Relaxed structures: I41/amd BaCu2O2(001) on Pm-3m KMnF3(100)

1 cell of BaCu2O2(001) on 1 of KMnF3(100), with [010] along [011]; the film is strained by +3.2% and +3.2% in the plane and −2.3% along its normal. The learned potential PET-MAD placed the film on the substrate, for up to three pairs of terminations. DFT then relaxed up to 6 Å on each side of the interface, with the rest of the substrate held and the rest of the film rigid, and the same atoms of each slab alone.

The interface (8 Ba, 16 Cu, 30 F, 10 K, 10 Mn and 16 O atoms), relaxed in r2SCAN+rVV10:
90
Lattice="5.8731 0 0 0 5.8731 0 0 0 50.4" pbc="T T F"
F 5.864 0.002 6.575
F 2.938 2.936 6.577
K 2.943 0.005 6.788
K 0 2.938 6.79
Mn 2.935 2.936 8.523
Mn 5.872 5.872 8.522
F 1.47 1.468 8.579
F 4.404 1.468 8.582
F 1.469 4.408 8.576
F 4.406 4.405 8.58
F 0.002 0 10.513
F 2.935 2.936 10.516
K 2.934 0.001 10.566
K 5.871 2.937 10.568
Mn 0 0 12.489
F 1.468 1.468 12.489
F 4.405 1.468 12.489
Mn 2.937 2.937 12.489
F 1.468 4.405 12.489
F 4.405 4.405 12.489
F 0 0 14.566
K 2.937 0 14.566
K 0 2.937 14.566
F 2.937 2.937 14.566
Mn 0 0 16.642
F 1.468 1.468 16.642
F 4.405 1.468 16.642
Mn 2.937 2.937 16.642
F 1.468 4.405 16.642
F 4.405 4.405 16.642
F 0 0 18.719
K 2.937 0 18.719
K 0 2.937 18.719
F 2.937 2.937 18.719
F 4.419 4.38 20.616
F 4.387 1.448 20.755
Mn 2.945 2.942 20.797
F 1.47 4.41 20.781
Mn 5.855 5.856 20.784
F 1.469 1.46 20.853
K 0.006 2.897 22.644
K 2.912 5.857 22.75
F 3.136 3.158 22.859
F 5.62 5.722 22.853
F 1.571 1.422 24.491
F 4.673 1.83 24.739
F 1.115 4.08 24.663
Mn 5.791 0.015 24.902
Mn 2.934 2.948 24.946
F 3.819 4.956 25.195
Cu 2.317 5.654 26.373
O 0.504 0.072 26.799
Ba 0.152 2.812 26.814
O 3.057 2.795 27.034
Cu 3.192 1.331 28.137
Cu 3.182 4.215 28.203
O 3.369 5.732 29.208
Ba 0.267 5.747 29.298
O 0.267 2.816 29.424
Cu 1.745 2.826 30.504
Cu 4.658 2.824 30.502
O 3.201 2.833 31.616
Ba 3.202 5.771 31.747
O 0.265 5.767 31.878
Cu 0.267 1.362 32.972
Cu 0.267 4.3 32.972
O 0.266 2.832 34.064
Ba 3.202 2.835 34.196
O 3.201 5.775 34.325
Cu 1.733 5.772 35.42
Cu 4.668 5.774 35.42
O 0.265 5.769 36.512
Ba 0.266 2.834 36.643
O 3.201 2.831 36.775
Cu 3.204 1.363 37.868
Cu 3.203 4.299 37.868
O 3.203 5.768 38.96
Ba 0.265 5.772 39.092
O 0.265 2.838 39.222
Cu 1.72 2.857 40.362
Cu 4.685 2.858 40.357
O 3.208 2.851 41.456
O 0.413 5.828 41.587
Ba 3.19 5.825 41.558
Cu 0.348 1.478 42.599
Cu 0.345 4.289 42.591
O 0.405 2.876 43.723
Cu 5.049 0.005 44.046
Ba 3.155 2.933 44.138
O 3.324 5.379 44.106

The strained slab of I41/amd BaCu2O2(001) alone (8 Ba, 16 Cu and 16 O atoms), relaxed in r2SCAN+rVV10:
40
Lattice="5.8731 0 0 0 5.8731 0 0 0 30.72" pbc="T T F"
Ba 0.196 2.924 6.679
O 0.36 5.429 6.657
Cu 2.097 5.84 6.716
O 3.33 2.858 7.051
Cu 3.263 1.444 8.149
Cu 3.262 4.277 8.176
Ba 0.216 5.809 9.225
O 3.302 5.813 9.178
O 0.245 2.857 9.327
Cu 1.72 2.849 10.427
Cu 4.636 2.849 10.427
O 3.174 2.83 11.554
Ba 3.175 5.768 11.685
O 0.237 5.764 11.816
Cu 0.24 1.359 12.91
Cu 0.24 4.297 12.91
O 0.239 2.828 14.002
Ba 3.175 2.832 14.134
O 3.174 5.772 14.264
Cu 1.706 5.769 15.358
Cu 4.641 5.77 15.358
O 0.238 5.766 16.45
Ba 0.239 2.831 16.581
O 3.174 2.828 16.713
Cu 3.177 1.36 17.806
Cu 3.176 4.296 17.806
O 3.176 5.765 18.899
Ba 0.238 5.769 19.03
O 0.238 2.835 19.16
Cu 1.693 2.854 20.3
Cu 4.658 2.855 20.296
O 3.181 2.848 21.395
O 0.386 5.824 21.525
Ba 3.163 5.822 21.497
Cu 0.321 1.474 22.537
Cu 0.318 4.286 22.529
O 0.378 2.873 23.662
Cu 5.022 0.002 23.984
O 3.297 5.376 24.044
Ba 3.128 2.929 24.076

The interface (8 Ba, 16 Cu, 30 F, 10 K, 10 Mn and 16 O atoms), relaxed in r2SCAN+rVV10:
90
Lattice="5.8731 0 0 0 5.8731 0 0 0 51.2" pbc="T T F"
Mn 5.871 0.001 6.714
F 1.468 1.473 6.663
F 4.406 1.469 6.661
Mn 2.934 2.937 6.714
F 1.464 4.411 6.662
F 4.401 4.406 6.662
K 2.941 0.003 8.602
K 0 2.944 8.604
F 5.87 0 8.673
F 2.935 2.936 8.673
Mn 5.872 -0.001 10.647
F 1.467 1.47 10.643
F 4.403 1.468 10.644
Mn 2.934 2.935 10.647
F 1.468 4.409 10.643
F 4.407 4.403 10.644
F 0 0 12.615
K 2.937 0 12.615
K 0 2.937 12.615
F 2.937 2.937 12.615
Mn 0 0 14.691
F 1.468 1.468 14.691
F 4.405 1.468 14.691
Mn 2.937 2.937 14.691
F 1.468 4.405 14.691
F 4.405 4.405 14.691
F 0 0 16.768
K 2.937 0 16.768
K 0 2.937 16.768
F 2.937 2.937 16.768
Mn 0 0 18.844
F 1.468 1.468 18.844
F 4.405 1.468 18.844
Mn 2.937 2.937 18.844
F 1.468 4.405 18.844
F 4.405 4.405 18.844
K 0.007 2.937 20.864
F 2.856 2.971 20.907
F 0.086 5.83 20.893
K 2.93 5.865 20.876
F 4.392 1.464 22.776
F 4.387 4.402 22.868
Mn 0.004 5.869 22.935
F 1.479 1.465 22.964
Mn 2.931 2.927 22.982
F 1.473 4.391 23.057
K 5.728 2.911 24.782
K 3.022 0.007 24.899
F 5.73 0.098 24.962
F 3.167 2.826 25.095
Cu 2.143 2.957 26.798
O 0.423 3.2 27.319
Ba 0.23 5.806 27.48
O 3.206 5.865 27.522
Cu 3.205 1.463 28.591
Cu 3.216 4.404 28.621
O 3.286 2.919 29.692
Ba 0.256 2.88 29.822
O 0.26 5.838 30.015
Cu 1.728 5.854 31.087
Cu 4.666 5.853 31.089
O 3.196 0.003 32.159
Ba 3.198 2.941 32.29
O 0.26 2.938 32.422
Cu 0.262 1.47 33.515
Cu 0.262 4.406 33.515
O 0.261 0.002 34.607
Ba 3.197 0.006 34.739
O 3.197 2.945 34.869
Cu 1.728 2.942 35.963
Cu 4.664 2.944 35.963
O 0.26 2.94 37.056
Ba 0.261 0.005 37.186
O 3.196 0.001 37.318
Cu 3.199 1.469 38.411
Cu 3.199 4.407 38.411
O 3.198 2.938 39.504
Ba 0.261 2.942 39.636
O 0.26 0.009 39.765
Cu 1.715 0.028 40.905
Cu 4.681 0.028 40.901
O 3.204 0.021 42
O 0.408 2.998 42.13
Ba 3.185 2.995 42.102
Cu 0.34 1.46 43.134
Cu 0.343 4.521 43.142
O 0.4 0.046 44.267
O 3.319 2.549 44.649
Cu 5.044 3.048 44.589
Ba 3.15 0.103 44.681
